Relaxed crystal structures

NaIrO3 (R-3), relaxed in r2SCAN:
{"group": "R-3", "cell": {"a": 5.317, "c": 15.331}, "sites": [["Na", "6c", 0, 0, 0.1382], ["Ir", "6c", 0, 0, 0.3361], ["O", "18f", 0.0068, 0.396, 0.93]]}

Na5Ir4O12 (P-1), relaxed in r2SCAN:
{"group": "P-1", "cell": {"a": 5.358, "b": 5.37, "c": 10.387, "alpha": 94.96, "beta": 94.99, "gamma": 120.37}, "sites": [["Na", "1a", 0, 0, 0], ["Na", "2i", 0.6976, 0.3503, 0.0003], ["Na", "2i", 0.151, 0.8182, 0.4515], ["Ir", "2i", 0.7486, 0.0844, 0.2526], ["Ir", "2i", 0.4204, 0.4185, 0.2568], ["O", "2i", 0.1155, 0.1747, 0.3561], ["O", "2i", 0.726, 0.389, 0.3586], ["O", "2i", 0.5133, 0.7905, 0.3571], ["O", "2i", 0.0509, 0.3494, 0.1497], ["O", "2i", 0.4205, 0.0911, 0.1477], ["O", "2i", 0.6738, 0.7127, 0.1488]]}

Rb2Ir3O8 (R-3m), relaxed in r2SCAN:
{"group": "R-3m", "cell": {"a": 6.241, "c": 18.697}, "sites": [["Rb", "6c", 0, 0, 0.1512], ["Ir", "9e", 0.5, 0, 0], ["O", "6c", 0, 0, 0.3853], ["O", "18h", 0.8126, 0.1874, 0.0517]]}

Na2Ir3O8 (C2/m), relaxed in r2SCAN:
{"group": "C2/m", "cell": {"a": 11.153, "b": 6.233, "c": 5.287, "beta": 111.75}, "sites": [["Na", "4i", 0.2821, 0, 0.8339], ["Ir", "2a", 0, 0, 0], ["Ir", "4h", 0, 0.2572, 0.5], ["O", "4i", 0.096, 0, 0.4147], ["O", "4i", 0.3974, 0, 0.5299], ["O", "8j", 0.0943, 0.2203, 0.8835]]}

Na2Ir3O9 (Cmcm), relaxed in r2SCAN:
{"group": "Cmcm", "cell": {"a": 9.106, "b": 10.432, "c": 7.109}, "sites": [["Na", "8g", 0.3173, 0.2522, 0.25], ["Ir", "4a", 0, 0, 0], ["Ir", "8e", 0.3343, 0, 0], ["O", "4c", 0, 0.9298, 0.25], ["O", "8g", 0.3325, 0.9324, 0.25], ["O", "8f", 0, 0.3894, 0.5645], ["O", "16h", 0.3323, 0.3886, 0.5563]]}

Na7Ir8O24 (R3), relaxed in r2SCAN:
{"group": "R3", "cell": {"a": 10.602, "c": 15.49}, "sites": [["Na", "9b", 0.5013, -0.0013, 0.3618], ["Na", "3a", 0, 0, 0.6389], ["Na", "9b", 0.5069, 0.0191, 0.6423], ["Ir", "3a", 0, 0, 0.1657], ["Ir", "9b", 0.5029, 0.0006, 0.1653], ["Ir", "3a", 0, 0, 0.8382], ["Ir", "9b", 0.4981, 0.0015, 0.8361], ["O", "9b", 0.8354, 0.9734, 0.2327], ["O", "9b", 0.3397, 0.9723, 0.238], ["O", "9b", 0.8363, 0.4764, 0.2373], ["O", "9b", 0.3335, 0.4702, 0.2372], ["O", "9b", 0.1631, 0.0298, 0.7653], ["O", "9b", 0.6613, 0.0278, 0.7642], ["O", "9b", 0.1658, 0.5229, 0.7664], ["O", "9b", 0.666, 0.5339, 0.7658]]}

Na3Ir4O12 (P1), relaxed in r2SCAN:
{"group": "P1", "cell": {"a": 5.283, "b": 10.563, "c": 5.997, "alpha": 115.38, "beta": 89.33, "gamma": 119.96}, "sites": [["Na", "1a", 0.3618, 0.8618, 0.0854], ["Na", "1a", 0.6102, 0.6127, 0.9317], ["Na", "1a", 0.6553, 0.1649, 0.9372], ["Ir", "1a", 0.1524, 0.1675, 0.4996], ["Ir", "1a", 0.1714, 0.6692, 0.5019], ["Ir", "1a", 0.8407, 0.839, 0.5171], ["Ir", "1a", 0.8217, 0.3383, 0.5069], ["O", "1a", 0.543, 0.2612, 0.704], ["O", "1a", 0.5644, 0.7615, 0.7145], ["O", "1a", 0.1601, 0.3697, 0.698], ["O", "1a", 0.1853, 0.8752, 0.7169], ["O", "1a", 0.9316, 0.0661, 0.697], ["O", "1a", 0.9594, 0.5728, 0.7142], ["O", "1a", 0.4479, 0.7405, 0.3001], ["O", "1a", 0.4274, 0.2431, 0.3039], ["O", "1a", 0.844, 0.6434, 0.3058], ["O", "1a", 0.8067, 0.1293, 0.3006], ["O", "1a", 0.0558, 0.9399, 0.3107], ["O", "1a", 0.0266, 0.4354, 0.3005]]}

Na9Ir8O24 (P-1), relaxed in r2SCAN:
{"group": "P-1", "cell": {"a": 5.323, "b": 5.329, "c": 20.549, "alpha": 85.03, "beta": 92.5, "gamma": 120.03}, "sites": [["Na", "1a", 0, 0, 0], ["Na", "2i", 0.6975, 0.3497, 0.0002], ["Na", "2i", -0.0009, 0.5899, 0.2285], ["Na", "2i", 0.6662, 0.9089, 0.2729], ["Na", "2i", 0.6664, 0.8405, 0.4786], ["Ir", "2i", 0.6649, 0.9558, 0.1263], ["Ir", "2i", 0.3334, 0.2894, 0.1284], ["Ir", "2i", 0.3328, 0.2088, 0.3733], ["Ir", "2i", -0.0001, 0.541, 0.3773], ["O", "2i", 0.002, 0.278, 0.0748], ["O", "2i", 0.3671, 0.012, 0.074], ["O", "2i", 0.6284, 0.6379, 0.0741], ["O", "2i", 0.9955, 0.9881, 0.1777], ["O", "2i", 0.618, 0.2211, 0.1779], ["O", "2i", 0.3841, 0.6098, 0.1779], ["O", "2i", 0.6727, 0.503, 0.323], ["O", "2i", 0.0557, 0.2884, 0.323], ["O", "2i", 0.2704, 0.8859, 0.323], ["O", "2i", 0.6599, 0.2466, 0.4276], ["O", "2i", 0.2771, 0.4612, 0.4277], ["O", "2i", 0.0624, 0.864, 0.4277]]}

Na9Ir8O24 (R-3), relaxed in r2SCAN:
{"group": "R-3", "cell": {"a": 5.333, "c": 61.911}, "sites": [["Na", "3a", 0, 0, 0], ["Na", "6c", 0, 0, 0.3421], ["Na", "6c", 0, 0, 0.4106], ["Na", "6c", 0, 0, 0.0918], ["Na", "6c", 0, 0, 0.1596], ["Ir", "6c", 0, 0, 0.0432], ["Ir", "6c", 0, 0, 0.7101], ["Ir", "6c", 0, 0, 0.7915], ["Ir", "6c", 0, 0, 0.4595], ["O", "18f", 0.3377, 0.2788, 0.0252], ["O", "18f", 0.3309, 0.0577, 0.0604], ["O", "18f", 0.0069, 0.6106, 0.1082], ["O", "18f", 0.9931, 0.3893, 0.1428]]}

Na9Ir8O24 (R-3), relaxed in r2SCAN:
{"group": "R-3", "cell": {"a": 10.648, "c": 15.525}, "sites": [["Na", "3a", 0, 0, 0], ["Na", "6c", 0, 0, 0.367], ["Na", "18f", 0.4952, 0.9875, 0.3618], ["Ir", "6c", 0, 0, 0.1727], ["Ir", "18f", 0.5039, -0.0001, 0.1626], ["O", "18f", 0.8323, 0.9638, 0.2419], ["O", "18f", 0.3441, 0.979, 0.2348], ["O", "18f", 0.832, 0.479, 0.2315], ["O", "18f", 0.3352, 0.4735, 0.2352]]}
